Relaxed crystal structures

NaNi3O6 (Cm), relaxed in r2SCAN:
{"group": "Cm", "cell": {"a": 4.806, "b": 8.44, "c": 5.923, "beta": 106.4}, "sites": [["Ni", "2a", 0, 0, 0], ["Ni", "4b", 0.0028, 0.3332, 0.0068], ["Na", "2a", 0.1718, 0, 0.5086], ["O", "2a", 0.3835, 0, 0.179], ["O", "4b", 0.3943, 0.3372, 0.173], ["O", "2a", 0.6059, 0, 0.8345], ["O", "4b", 0.6159, 0.3382, 0.8332]]}

Na2Ni2O4I (C2/m), relaxed in r2SCAN:
{"group": "C2/m", "cell": {"a": 18.922, "b": 5.59, "c": 5.069, "beta": 96.97}, "sites": [["Ni", "4i", 0.7486, 0, 0.5015], ["Ni", "4e", 0.25, 0.25, 0], ["O", "4i", 0.8032, 0, 0.1666], ["O", "4i", 0.696, 0, 0.836], ["O", "8j", 0.7992, 0.2495, 0.6956], ["Na", "4i", 0.9001, 0, 0.4759], ["Na", "4i", 0.8974, 0.5, 0.9281], ["I", "2a", 0, 0, 0], ["I", "2d", 0, 0.5, 0.5]]}

Na3Ni4O8(O2) (Cm), relaxed in r2SCAN:
{"group": "Cm", "cell": {"a": 9.978, "b": 5.546, "c": 9.25, "beta": 88.3}, "sites": [["Ni", "2a", 0, 0, 0], ["Ni", "2a", 0.5023, 0, 0.0025], ["Ni", "4b", 0.2505, 0.2518, 0.0058], ["O", "2a", 0.1758, 0, 0.1164], ["O", "2a", 0.6771, 0, 0.1169], ["O", "4b", 0.4129, 0.25, 0.1072], ["O", "2a", 0.8233, 0, 0.8961], ["O", "2a", 0.3244, 0, 0.8955], ["O", "4b", 0.0919, 0.2491, 0.9042], ["O", "4b", 0.1542, 0.1218, 0.4741], ["Na", "2a", 0.0138, 0, 0.2895], ["Na", "2a", 0.3216, 0, 0.2893], ["Na", "2a", 0.1733, 0, 0.7155]]}

Na2Ni2O4I (Cm), relaxed in r2SCAN:
{"group": "Cm", "cell": {"a": 19.358, "b": 5.565, "c": 5.074, "beta": 96.35}, "sites": [["Ni", "2a", 0.7483, 0, 0.5026], ["Ni", "2a", 0.2516, 0, 0.4973], ["Ni", "4b", 0.2493, 0.2502, -0.0005], ["O", "2a", 0.7951, 0, 0.1978], ["O", "2a", 0.2046, 0, 0.8001], ["O", "2a", 0.7019, 0, 0.8103], ["O", "2a", 0.2965, 0, 0.1866], ["O", "4b", 0.8043, 0.248, 0.66], ["O", "4b", 0.1954, 0.2496, 0.341], ["Na", "2a", 0.8974, 0, 0.4819], ["Na", "2a", 0.1062, 0, 0.5082], ["Na", "2a", 0.8888, 0.5, 0.9148], ["Na", "2a", 0.1062, 0.5, 0.0746], ["I", "2a", 0.0231, 0, 0.9745], ["I", "2a", 0.9781, 0.5, 0.454]]}

Na3Ni2O4I (P21/m), relaxed in r2SCAN:
{"group": "P2_1/m", "cell": {"a": 5.362, "b": 5.72, "c": 9.457, "beta": 97.57}, "sites": [["Ni", "2e", 0.0015, 0.25, -0.0009], ["Ni", "2b", 0.5, 0, 0], ["O", "2e", 0.3851, 0.25, 0.1137], ["O", "2e", 0.622, 0.25, 0.8992], ["O", "4f", 0.8857, 0.0025, 0.1076], ["Na", "4f", 0.2452, 0.9859, 0.2629], ["Na", "2e", 0.7493, 0.25, 0.2679], ["I", "2e", 0.7469, 0.75, 0.4476]]}

Na2Ni2O4I (P-1), relaxed in r2SCAN:
{"group": "P-1", "cell": {"a": 9.989, "b": 5.685, "c": 4.975, "alpha": 88.16, "beta": 94.73, "gamma": 71.16}, "sites": [["Ni", "2i", 0.4959, 0.2517, 0.5007], ["Ni", "1e", 0.5, 0.5, 0], ["Ni", "1d", 0.5, 0, 0], ["O", "2i", 0.5991, 0.1888, 0.1801], ["O", "2i", 0.398, 0.3138, 0.8251], ["O", "2i", 0.6066, 0.4559, 0.6974], ["O", "2i", 0.605, 0.9589, 0.6969], ["Na", "2i", 0.7945, 0.116, 0.4907], ["Na", "2i", 0.7917, 0.6075, 0.929], ["I", "1a", 0, 0, 0], ["I", "1g", 0, 0.5, 0.5]]}

Na2Ni2O4I (P2/m), relaxed in r2SCAN:
{"group": "P2/m", "cell": {"a": 9.386, "b": 5.581, "c": 5.083, "beta": 96.33}, "sites": [["Ni", "1g", 0.5, 0, 0.5], ["Ni", "1h", 0.5, 0.5, 0.5], ["Ni", "2j", 0.5, 0.249, 0], ["O", "2m", 0.5951, 0, 0.1944], ["O", "2n", 0.5953, 0.5, 0.1922], ["O", "4o", 0.6119, 0.2501, 0.659], ["Na", "2m", 0.8015, 0, 0.4785], ["Na", "2n", 0.7905, 0.5, 0.9314], ["I", "1a", 0, 0, 0], ["I", "1f", 0, 0.5, 0.5]]}
